Relaxed surfaces of PrCu2Si (Cmcm)

Miller indices refer to the conventional cell with roughly a = 4.1 Å, b = 17.4 Å, c = 4.1 Å. A slab's termination, or an adsorbate's site, needn't be the most stable one. Unless it was free, the lattice is the bulk crystal's, which may come from another functional.

A (131) slab (16 Cu, 8 Pr and 8 Si atoms), relaxed in r2SCAN:
32
Lattice="5.7892 0 0 -1.4817 9.6904 0 0 0 24.7747" pbc="T T F"
Si 2.127 0.245 7.867
Pr 5 1.181 8.265
Cu 0.56 4.111 8.46
Pr 3.519 5.42 8.724
Cu -0.647 8.186 8.716
Cu 1.929 8.172 8.712
Cu 2.108 2.348 8.795
Si 0.63 6.297 9.217
Si 3.542 8.565 10.362
Cu 3.667 2.925 10.561
Pr 2.128 0.009 11.064
Cu -0.731 6.819 11.116
Cu 2.059 6.816 11.107
Pr 0.693 3.941 11.313
Cu 5.043 1.044 11.402
Si 3.58 5.027 11.752
Si 0.681 7.257 13.023
Cu 0.701 1.55 13.373
Pr 3.569 8.343 13.461
Pr 3.616 2.584 13.711
Cu -0.797 5.465 13.659
Cu 2.203 5.468 13.668
Cu 0.595 9.359 14.214
Si 0.72 3.719 14.413
Si 3.632 5.987 15.557
Cu 3.636 0.245 15.979
Cu 2.332 4.113 16.063
Cu 4.909 4.098 16.059
Pr 0.743 6.864 16.051
Cu 3.702 8.173 16.315
Pr 0.743 1.413 16.51
Si 3.616 2.349 16.907

A (131) slab with H2O added as an adsorbate (32 Cu, 2 H, 1 O, 16 Pr and 16 Si atoms), relaxed in r2SCAN with the first 32 atoms held:
67
Lattice="4.3075 9.6904 0 -11.5783 0 0 0 0 24.7747" pbc="T T F"
Si -9.451 0.245 6.617
Si -3.662 0.245 6.617
Pr -6.578 1.181 7.015
Pr -0.789 1.181 7.015
Cu -5.23 4.111 7.21
Cu 0.56 4.111 7.21
Cu -9.471 2.348 7.545
Cu -3.681 2.348 7.545
Pr -8.06 5.42 7.474
Pr -2.271 5.42 7.474
Cu -6.437 8.186 7.466
Cu -3.86 8.172 7.462
Cu -0.647 8.186 7.466
Cu 1.929 8.172 7.462
Si -5.159 6.297 7.967
Si 0.63 6.297 7.967
Si -2.247 8.565 9.112
Si 3.542 8.565 9.112
Cu -7.912 2.925 9.311
Cu -2.122 2.925 9.311
Pr -9.451 0.009 9.814
Pr -3.662 0.009 9.814
Cu -6.52 6.819 9.866
Cu -3.73 6.816 9.857
Cu -0.731 6.819 9.866
Cu 2.059 6.816 9.857
Pr -5.097 3.941 10.063
Pr 0.693 3.941 10.063
Cu -6.536 1.044 10.152
Cu -0.747 1.044 10.152
Si -7.998 5.027 10.502
Si -2.209 5.027 10.502
Si -5.109 7.246 11.776
Si 0.679 7.255 11.774
Cu -10.88 1.545 12.129
Cu -5.09 1.554 12.118
Pr -2.221 8.333 12.203
Pr 3.575 8.333 12.197
Cu -6.595 5.454 12.421
Cu -3.583 5.46 12.421
Cu -0.787 5.464 12.415
Cu 2.197 5.472 12.427
Pr -7.966 2.583 12.471
Pr -2.167 2.592 12.467
Cu 0.621 9.375 12.912
Cu -5.197 9.354 12.964
Si -5.068 3.707 13.176
Si 0.723 3.721 13.174
Si -7.964 5.995 14.328
Si -2.153 5.958 14.311
Cu -2.051 0.292 14.601
Cu -7.953 0.262 14.732
Cu -9.26 4.131 14.842
Cu -6.67 4.098 14.813
Cu -3.459 4.081 14.837
Cu -0.862 4.094 14.843
Pr -5.053 6.842 14.799
Pr 0.724 6.953 14.836
Cu -2.22 8.127 15.052
Cu -7.841 8.191 15.051
Pr -5.038 1.335 15.253
Pr -10.817 1.41 15.26
Si -2.16 2.326 15.678
Si -7.954 2.353 15.659
H 1.374 9.38 16.707
O 0.524 8.883 16.813
H 0.387 8.765 17.761

A (131) slab with H2O added as an adsorbate (32 Cu, 2 H, 1 O, 16 Pr and 16 Si atoms), relaxed in r2SCAN with the first 32 atoms held:
67
Lattice="4.3075 9.6904 0 -11.5783 0 0 0 0 24.7747" pbc="T T F"
Si -9.451 0.245 6.617
Si -3.662 0.245 6.617
Pr -6.578 1.181 7.015
Pr -0.789 1.181 7.015
Cu -5.23 4.111 7.21
Cu 0.56 4.111 7.21
Cu -9.471 2.348 7.545
Cu -3.681 2.348 7.545
Pr -8.06 5.42 7.474
Pr -2.271 5.42 7.474
Cu -6.437 8.186 7.466
Cu -3.86 8.172 7.462
Cu -0.647 8.186 7.466
Cu 1.929 8.172 7.462
Si -5.159 6.297 7.967
Si 0.63 6.297 7.967
Si -2.247 8.565 9.112
Si 3.542 8.565 9.112
Cu -7.912 2.925 9.311
Cu -2.122 2.925 9.311
Pr -9.451 0.009 9.814
Pr -3.662 0.009 9.814
Cu -6.52 6.819 9.866
Cu -3.73 6.816 9.857
Cu -0.731 6.819 9.866
Cu 2.059 6.816 9.857
Pr -5.097 3.941 10.063
Pr 0.693 3.941 10.063
Cu -6.536 1.044 10.152
Cu -0.747 1.044 10.152
Si -7.998 5.027 10.502
Si -2.209 5.027 10.502
Si -5.109 7.255 11.774
Si 0.681 7.255 11.773
Cu -5.085 1.546 12.11
Cu -10.877 1.552 12.124
Pr -2.22 8.342 12.215
Pr 3.575 8.342 12.213
Cu -6.578 5.464 12.42
Cu -3.593 5.472 12.428
Cu -0.798 5.462 12.409
Cu 2.206 5.467 12.419
Pr -7.968 2.574 12.457
Pr -2.166 2.576 12.461
Cu -5.194 9.362 12.964
Cu 0.605 9.359 12.961
Si -5.068 3.707 13.151
Si 0.72 3.717 13.162
Si -7.947 5.992 14.311
Si -2.152 5.991 14.31
Cu -7.949 0.254 14.736
Cu -2.152 0.259 14.739
Cu -9.255 4.116 14.82
Cu -6.691 4.084 14.774
Cu -3.437 4.101 14.782
Cu -0.872 4.098 14.816
Pr 0.747 6.872 14.799
Pr -5.04 6.868 14.882
Cu -7.875 8.183 15.059
Cu -2.09 8.18 15.063
Pr -5.047 1.4 15.232
Pr -10.838 1.416 15.262
Si -7.958 2.359 15.681
Si -2.186 2.362 15.69
H -5.82 5.12 17.204
H -4.29 5.124 17.237
O -5.056 5.72 17.219

A (131) slab with NH3 added as an adsorbate (32 Cu, 3 H, 1 N, 16 Pr and 16 Si atoms), relaxed in r2SCAN with the first 32 atoms held:
68
Lattice="4.3075 9.6904 0 -11.5783 0 0 0 0 24.7747" pbc="T T F"
Si -9.451 0.245 6.617
Si -3.662 0.245 6.617
Pr -6.578 1.181 7.015
Pr -0.789 1.181 7.015
Cu -5.23 4.111 7.21
Cu 0.56 4.111 7.21
Cu -9.471 2.348 7.545
Cu -3.681 2.348 7.545
Pr -8.06 5.42 7.474
Pr -2.271 5.42 7.474
Cu -6.437 8.186 7.466
Cu -3.86 8.172 7.462
Cu -0.647 8.186 7.466
Cu 1.929 8.172 7.462
Si -5.159 6.297 7.967
Si 0.63 6.297 7.967
Si -2.247 8.565 9.112
Si 3.542 8.565 9.112
Cu -7.912 2.925 9.311
Cu -2.122 2.925 9.311
Pr -9.451 0.009 9.814
Pr -3.662 0.009 9.814
Cu -6.52 6.819 9.866
Cu -3.73 6.816 9.857
Cu -0.731 6.819 9.866
Cu 2.059 6.816 9.857
Pr -5.097 3.941 10.063
Pr 0.693 3.941 10.063
Cu -6.536 1.044 10.152
Cu -0.747 1.044 10.152
Si -7.998 5.027 10.502
Si -2.209 5.027 10.502
Si -5.109 7.257 11.769
Si 0.681 7.254 11.771
Cu -10.868 1.558 12.11
Cu -5.085 1.552 12.114
Pr -2.215 8.341 12.215
Pr 3.573 8.342 12.215
Cu -6.586 5.464 12.408
Cu -3.588 5.469 12.415
Cu -0.796 5.461 12.411
Cu 2.201 5.465 12.419
Pr -7.964 2.582 12.468
Pr -2.173 2.584 12.469
Cu -5.187 9.366 12.957
Cu 0.604 9.361 12.955
Si -5.071 3.718 13.156
Si 0.719 3.718 13.174
Si -7.948 5.985 14.31
Si -2.16 5.984 14.308
Cu -7.953 0.245 14.741
Cu -2.162 0.246 14.743
Cu -9.246 4.109 14.827
Cu -6.658 4.107 14.809
Cu -3.476 4.121 14.82
Cu -0.888 4.091 14.818
Pr -5.045 6.877 14.79
Pr 0.742 6.867 14.791
Cu -7.889 8.17 15.072
Cu -2.101 8.168 15.078
Pr -5.054 1.4 15.234
Pr -10.852 1.402 15.343
Si -7.942 2.354 15.657
Si -2.206 2.355 15.667
N -10.855 1.391 17.994
H 0.261 2.25 18.274
H 0.213 0.629 18.426
H -9.914 1.406 18.37

A (010) slab (4 Cu, 2 Pr and 2 Si atoms), relaxed in r2SCAN with the first 5 atoms held:
8
Lattice="4.0773 0 0 0 4.1097 0 0 0 22.9867" pbc="T T F"
Pr 0 3.082 6.752
Si 2.039 1.027 7.6
Cu 0 1.027 8.965
Cu 2.039 3.082 8.962
Si 0 3.082 10.231
Pr 2.039 1.027 11.407
Cu 0 3.082 12.571
Cu 0 1.027 13.753

A (010) slab with H2O added as an adsorbate (16 Cu, 2 H, 1 O, 8 Pr and 8 Si atoms), relaxed in r2SCAN with the first 20 atoms held:
35
Lattice="0 8.2195 0 -8.1546 -4.1097 0 0 0 22.9867" pbc="T T F"
Pr -4.077 -1.027 6.752
Pr -4.077 3.082 6.752
Pr 0 3.082 6.752
Pr 0 7.192 6.752
Si -6.116 -3.082 7.6
Si -6.116 1.027 7.6
Si -2.039 1.027 7.6
Si -2.039 5.137 7.6
Cu -6.116 -1.027 8.962
Cu -2.039 -1.027 8.962
Cu -4.077 1.027 8.965
Cu 0 1.027 8.965
Cu -6.116 3.082 8.962
Cu -2.039 3.082 8.962
Cu -4.077 5.137 8.965
Cu 0 5.137 8.965
Si -4.077 -1.027 10.231
Si -4.077 3.082 10.231
Si 0 3.082 10.231
Si 0 7.192 10.231
Pr -6.145 1.029 11.22
Pr -6.086 5.138 11.22
Pr -2.039 5.141 11.418
Pr -2.039 1.04 11.451
Cu -7.82 -1.07 12.615
Cu -4.347 -0.975 12.605
Cu -4.412 3.04 12.615
Cu -7.885 3.134 12.605
Cu -7.558 1.038 13.744
Cu -4.674 5.147 13.744
Cu -7.107 -3.105 13.814
Cu -5.125 1.005 13.814
O -2.039 1.611 13.945
H -2.836 2.041 14.307
H -1.241 2.041 14.307

A (010) slab with NH3 added as an adsorbate (16 Cu, 3 H, 1 N, 8 Pr and 8 Si atoms), relaxed in r2SCAN with the first 20 atoms held:
36
Lattice="0 8.2195 0 -8.1546 -4.1097 0 0 0 22.9867" pbc="T T F"
Pr -4.077 -1.027 6.752
Pr -4.077 3.082 6.752
Pr 0 3.082 6.752
Pr 0 7.192 6.752
Si -6.116 -3.082 7.6
Si -6.116 1.027 7.6
Si -2.039 1.027 7.6
Si -2.039 5.137 7.6
Cu -6.116 -1.027 8.962
Cu -2.039 -1.027 8.962
Cu -4.077 1.027 8.965
Cu 0 1.027 8.965
Cu -6.116 3.082 8.962
Cu -2.039 3.082 8.962
Cu -4.077 5.137 8.965
Cu 0 5.137 8.965
Si -4.077 -1.027 10.231
Si -4.077 3.082 10.231
Si 0 3.082 10.231
Si 0 7.192 10.231
Pr -6.151 1.025 11.214
Pr -6.081 5.135 11.214
Pr -2.039 5.148 11.417
Pr -2.039 1.056 11.489
Cu -7.804 -1.075 12.614
Cu -4.342 -0.967 12.604
Cu -4.427 3.034 12.614
Cu -7.89 3.143 12.604
Cu -7.591 1.044 13.734
Cu -4.641 5.154 13.734
Cu -7.065 -3.119 13.807
Cu -5.166 0.991 13.807
N -2.039 1.61 14.135
H -2.867 2.115 14.453
H -1.21 2.115 14.453
H -2.039 0.715 14.619

A (010) slab with NH3 added as an adsorbate (16 Cu, 3 H, 1 N, 8 Pr and 8 Si atoms), relaxed in r2SCAN with the first 20 atoms held:
36
Lattice="0 8.2195 0 -8.1546 -4.1097 0 0 0 22.9867" pbc="T T F"
Pr -4.077 -1.027 6.752
Pr -4.077 3.082 6.752
Pr 0 3.082 6.752
Pr 0 7.192 6.752
Si -6.116 -3.082 7.6
Si -6.116 1.027 7.6
Si -2.039 1.027 7.6
Si -2.039 5.137 7.6
Cu -6.116 -1.027 8.962
Cu -2.039 -1.027 8.962
Cu -4.077 1.027 8.965
Cu 0 1.027 8.965
Cu -6.116 3.082 8.962
Cu -2.039 3.082 8.962
Cu -4.077 5.137 8.965
Cu 0 5.137 8.965
Si -4.077 -1.027 10.231
Si -4.077 3.082 10.231
Si 0 3.082 10.231
Si 0 7.192 10.231
Pr -6.113 -3.081 11.389
Pr -6.129 1.02 11.389
Pr -2.029 1.028 11.44
Pr -2.035 5.133 11.402
Cu -8.136 -1.156 12.576
Cu -4.087 -1.014 12.573
Cu -8.152 3.094 12.572
Cu -4.131 3.08 12.579
Cu -8.097 0.968 13.682
Cu -4.105 5.146 13.727
Cu -4.231 1.03 13.751
Cu -7.884 -3.106 13.92
H -6.305 3.755 15.32
N -7.107 4.296 15.642
H -7.743 3.646 16.094
H -6.774 -3.264 16.341

A (010) slab with NH3 added as an adsorbate (16 Cu, 3 H, 1 N, 8 Pr and 8 Si atoms), relaxed in r2SCAN with the first 16 atoms held:
36
Lattice="0 8.2195 0 -8.1546 -4.1097 0 0 0 22.9867" pbc="T T F"
Cu -4.077 1.027 6.74
Cu 0 1.027 6.74
Cu -4.077 5.137 6.74
Cu 0 5.137 6.74
Cu -4.077 -1.027 7.919
Cu -4.077 3.082 7.919
Cu 0 3.082 7.919
Cu 0 7.192 7.919
Pr -6.116 -3.082 9.09
Pr -6.116 1.027 9.09
Pr -2.039 1.027 9.09
Pr -2.039 5.137 9.09
Si -4.077 -1.027 10.255
Si -4.077 3.082 10.255
Si 0 3.082 10.255
Si 0 7.192 10.255
Cu -6.11 -1.029 11.507
Cu -2.044 -1.029 11.505
Cu -4.078 1.02 11.513
Cu 0 1.027 11.508
Cu -6.115 3.082 11.496
Cu -2.04 3.082 11.495
Cu -4.079 5.145 11.515
Cu -0.001 5.137 11.508
Si -6.117 -3.082 12.864
Si -6.117 1.025 12.861
Si -2.04 1.024 12.86
Si -2.04 5.138 12.862
Pr -8.15 3.082 13.714
Pr -4.077 3.08 13.707
Pr -0.009 3.082 13.711
Pr -4.078 -1.027 13.787
N -4.277 -1.166 16.474
H -4.957 -1.893 16.681
H -3.414 -1.414 16.948
H -4.62 -0.304 16.885

A (010) slab (16 Cu, 8 Pr and 8 Si atoms), relaxed in r2SCAN with the first 20 atoms held:
32
Lattice="0 8.2195 0 -8.1546 -4.1097 0 0 0 22.9867" pbc="T T F"
Pr -4.077 -1.027 6.752
Pr -4.077 3.082 6.752
Pr 0 3.082 6.752
Pr 0 7.192 6.752
Si -6.116 -3.082 7.6
Si -6.116 1.027 7.6
Si -2.039 1.027 7.6
Si -2.039 5.137 7.6
Cu -6.116 -1.027 8.962
Cu -2.039 -1.027 8.962
Cu -4.077 1.027 8.965
Cu 0 1.027 8.965
Cu -6.116 3.082 8.962
Cu -2.039 3.082 8.962
Cu -4.077 5.137 8.965
Cu 0 5.137 8.965
Si -4.077 -1.027 10.231
Si -4.077 3.082 10.231
Si 0 3.082 10.231
Si 0 7.192 10.231
Pr -6.119 1.027 11.236
Pr -6.113 5.137 11.236
Pr -2.039 1.03 11.418
Pr -2.039 5.137 11.417
Cu -7.923 -1.033 12.605
Cu -4.305 -1.019 12.608
Cu -7.927 3.091 12.608
Cu -4.309 3.077 12.605
Cu -7.347 -3.084 13.775
Cu -7.376 1.031 13.764
Cu -4.885 1.026 13.775
Cu -4.856 5.14 13.764

A (150) slab (16 Cu, 8 Pr and 8 Si atoms), relaxed in r2SCAN:
32
Lattice="4.1097 0 0 0 13.3775 0 0 0 24.7995" pbc="T T F"
Cu 3.082 4.939 8.088
Cu 1.027 10.511 8.181
Si 3.082 2.589 8.264
Pr 3.082 8.167 8.518
Pr 1.027 0.37 8.637
Si 1.027 5.96 8.598
Cu 1.027 3.562 8.844
Cu 3.082 11.304 8.996
Cu 3.082 1.77 10.514
Cu 1.027 7.393 10.576
Si 3.082 12.801 10.8
Pr 3.082 4.981 10.951
Pr 1.027 10.535 11.241
Si 1.027 2.704 11.255
Cu 3.082 8.199 11.65
Cu 1.027 0.342 11.707
Cu 1.027 4.228 13.15
Cu 3.082 12.085 13.092
Si 3.082 9.723 13.545
Pr 3.082 1.892 13.559
Pr 1.027 7.446 13.848
Si 1.027 13.004 13.999
Cu 3.082 5.035 14.224
Cu 1.027 10.658 14.286
Cu 1.027 1.123 15.804
Cu 3.082 8.865 15.955
Si 3.082 6.467 16.202
Pr 3.082 12.057 16.163
Pr 1.027 4.26 16.282
Si 1.027 9.839 16.536
Cu 3.082 1.917 16.619
Cu 1.027 7.489 16.711

A (150) slab with H2O added as an adsorbate (32 Cu, 2 H, 1 O, 16 Pr and 16 Si atoms), relaxed in r2SCAN with the first 32 atoms held:
67
Lattice="8.2195 0 0 0 13.3775 0 0 0 24.7995" pbc="T T F"
Cu 3.082 4.939 6.838
Cu 7.192 4.939 6.838
Cu 1.027 10.511 6.931
Cu 5.137 10.511 6.931
Si 3.082 2.589 7.014
Si 7.192 2.589 7.014
Si 1.027 5.96 7.348
Si 5.137 5.96 7.348
Pr 3.082 8.167 7.268
Pr 7.192 8.167 7.268
Pr 1.027 0.37 7.387
Pr 5.137 0.37 7.387
Cu 1.027 3.562 7.594
Cu 5.137 3.562 7.594
Cu 3.082 11.304 7.746
Cu 7.192 11.304 7.746
Cu 3.082 1.77 9.264
Cu 7.192 1.77 9.264
Cu 1.027 7.393 9.326
Cu 5.137 7.393 9.326
Si 3.082 12.801 9.55
Si 7.192 12.801 9.55
Pr 3.082 4.981 9.701
Pr 7.192 4.981 9.701
Si 1.027 2.704 10.005
Si 5.137 2.704 10.005
Pr 1.027 10.535 9.991
Pr 5.137 10.535 9.991
Cu 3.082 8.199 10.4
Cu 7.192 8.199 10.4
Cu 1.027 0.342 10.457
Cu 5.137 0.342 10.457
Cu 1.027 4.224 11.904
Cu 5.137 4.234 11.899
Cu 3.081 12.1 11.855
Cu 7.193 12.1 11.855
Pr 3.099 1.908 12.301
Pr 7.175 1.908 12.301
Si 3.081 9.731 12.298
Si 7.194 9.731 12.298
Pr 1.027 7.442 12.578
Pr 5.137 7.446 12.593
Si 1.027 13.041 12.754
Si 5.137 12.997 12.783
Cu 3.087 5.041 12.972
Cu 7.188 5.041 12.972
Cu 1.027 10.702 13.006
Cu 5.137 10.649 13.058
Cu 1.026 1.27 14.452
Cu 5.137 1.108 14.589
Cu 3.11 8.86 14.697
Cu 7.164 8.86 14.698
Si 3.094 6.468 14.947
Si 7.18 6.468 14.947
Pr 1.028 4.278 15.031
Pr 5.137 4.255 15.039
Pr 3.035 12.071 14.951
Pr 7.239 12.071 14.952
Si 1.027 9.773 15.177
Si 5.137 9.866 15.323
Cu 3.087 1.952 15.367
Cu 7.186 1.953 15.369
Cu 1.027 7.459 15.438
Cu 5.137 7.503 15.469
H 1.027 0.451 16.687
O 1.03 12.842 16.776
H 1.029 12.627 17.719

A (150) slab with H2O added as an adsorbate (32 Cu, 2 H, 1 O, 16 Pr and 16 Si atoms), relaxed in r2SCAN with the first 32 atoms held:
67
Lattice="8.2195 0 0 0 13.3775 0 0 0 24.7995" pbc="T T F"
Cu 3.082 4.939 6.838
Cu 7.192 4.939 6.838
Cu 1.027 10.511 6.931
Cu 5.137 10.511 6.931
Si 3.082 2.589 7.014
Si 7.192 2.589 7.014
Si 1.027 5.96 7.348
Si 5.137 5.96 7.348
Pr 3.082 8.167 7.268
Pr 7.192 8.167 7.268
Pr 1.027 0.37 7.387
Pr 5.137 0.37 7.387
Cu 1.027 3.562 7.594
Cu 5.137 3.562 7.594
Cu 3.082 11.304 7.746
Cu 7.192 11.304 7.746
Cu 3.082 1.77 9.264
Cu 7.192 1.77 9.264
Cu 1.027 7.393 9.326
Cu 5.137 7.393 9.326
Si 3.082 12.801 9.55
Si 7.192 12.801 9.55
Pr 3.082 4.981 9.701
Pr 7.192 4.981 9.701
Si 1.027 2.704 10.005
Si 5.137 2.704 10.005
Pr 1.027 10.535 9.991
Pr 5.137 10.535 9.991
Cu 3.082 8.199 10.4
Cu 7.192 8.199 10.4
Cu 1.027 0.342 10.457
Cu 5.137 0.342 10.457
Cu 3.082 12.092 11.842
Cu 7.192 12.092 11.842
Cu 1.027 4.226 11.908
Cu 5.137 4.234 11.902
Pr 3.086 1.907 12.311
Pr 7.188 1.907 12.311
Si 3.082 9.726 12.291
Si 7.192 9.726 12.291
Pr 1.027 7.446 12.602
Pr 5.137 7.439 12.588
Si 1.027 13.008 12.751
Si 5.137 13.004 12.752
Cu 3.098 5.039 12.986
Cu 7.176 5.039 12.986
Cu 1.027 10.658 13.043
Cu 5.137 10.656 13.042
Cu 1.027 1.127 14.549
Cu 5.137 1.133 14.549
Cu 3.083 8.88 14.696
Cu 7.192 8.88 14.696
Pr 3.082 12.069 14.912
Pr 7.192 12.069 14.912
Pr 1.027 4.265 15.009
Si 3.083 6.477 14.951
Si 7.191 6.477 14.951
Pr 5.137 4.249 15.199
Si 1.027 9.845 15.296
Si 5.137 9.855 15.298
Cu 3.079 1.928 15.36
Cu 7.196 1.928 15.36
Cu 5.137 7.513 15.444
Cu 1.027 7.497 15.47
O 5.137 4.964 17.702
H 4.374 5.565 17.679
H 5.901 5.565 17.679

A (150) slab with NH3 added as an adsorbate (32 Cu, 3 H, 1 N, 16 Pr and 16 Si atoms), relaxed in r2SCAN with the first 32 atoms held:
68
Lattice="8.2195 0 0 0 13.3775 0 0 0 24.7995" pbc="T T F"
Cu 3.082 4.939 6.838
Cu 7.192 4.939 6.838
Cu 1.027 10.511 6.931
Cu 5.137 10.511 6.931
Si 3.082 2.589 7.014
Si 7.192 2.589 7.014
Si 1.027 5.96 7.348
Si 5.137 5.96 7.348
Pr 3.082 8.167 7.268
Pr 7.192 8.167 7.268
Pr 1.027 0.37 7.387
Pr 5.137 0.37 7.387
Cu 1.027 3.562 7.594
Cu 5.137 3.562 7.594
Cu 3.082 11.304 7.746
Cu 7.192 11.304 7.746
Cu 3.082 1.77 9.264
Cu 7.192 1.77 9.264
Cu 1.027 7.393 9.326
Cu 5.137 7.393 9.326
Si 3.082 12.801 9.55
Si 7.192 12.801 9.55
Pr 3.082 4.981 9.701
Pr 7.192 4.981 9.701
Si 1.027 2.704 10.005
Si 5.137 2.704 10.005
Pr 1.027 10.535 9.991
Pr 5.137 10.535 9.991
Cu 3.082 8.199 10.4
Cu 7.192 8.199 10.4
Cu 1.027 0.342 10.457
Cu 5.137 0.342 10.457
Cu 3.083 12.094 11.843
Cu 7.192 12.094 11.843
Cu 1.028 4.24 11.891
Cu 5.138 4.23 11.901
Pr 3.078 1.907 12.309
Pr 7.197 1.907 12.309
Si 3.083 9.728 12.292
Si 7.192 9.728 12.291
Pr 1.028 7.441 12.593
Pr 5.138 7.449 12.599
Si 1.028 13.009 12.755
Si 5.138 13.011 12.753
Cu 3.065 5.044 12.978
Cu 7.21 5.044 12.979
Cu 1.028 10.658 13.044
Cu 5.138 10.66 13.045
Cu 1.028 1.128 14.566
Cu 5.138 1.124 14.559
Cu 3.082 8.875 14.701
Cu 7.194 8.875 14.7
Si 3.082 6.475 14.948
Pr 3.081 12.07 14.912
Pr 7.194 12.069 14.912
Pr 5.138 4.258 14.983
Si 7.195 6.474 14.951
Pr 1.029 4.249 15.2
Si 5.138 9.843 15.297
Si 1.028 9.851 15.299
Cu 3.087 1.92 15.377
Cu 7.188 1.921 15.377
Cu 1.029 7.504 15.458
Cu 5.138 7.492 15.467
N 1.058 4.472 17.849
H 0.232 4.992 18.125
H 1.859 5.05 18.084
H 1.103 3.63 18.411
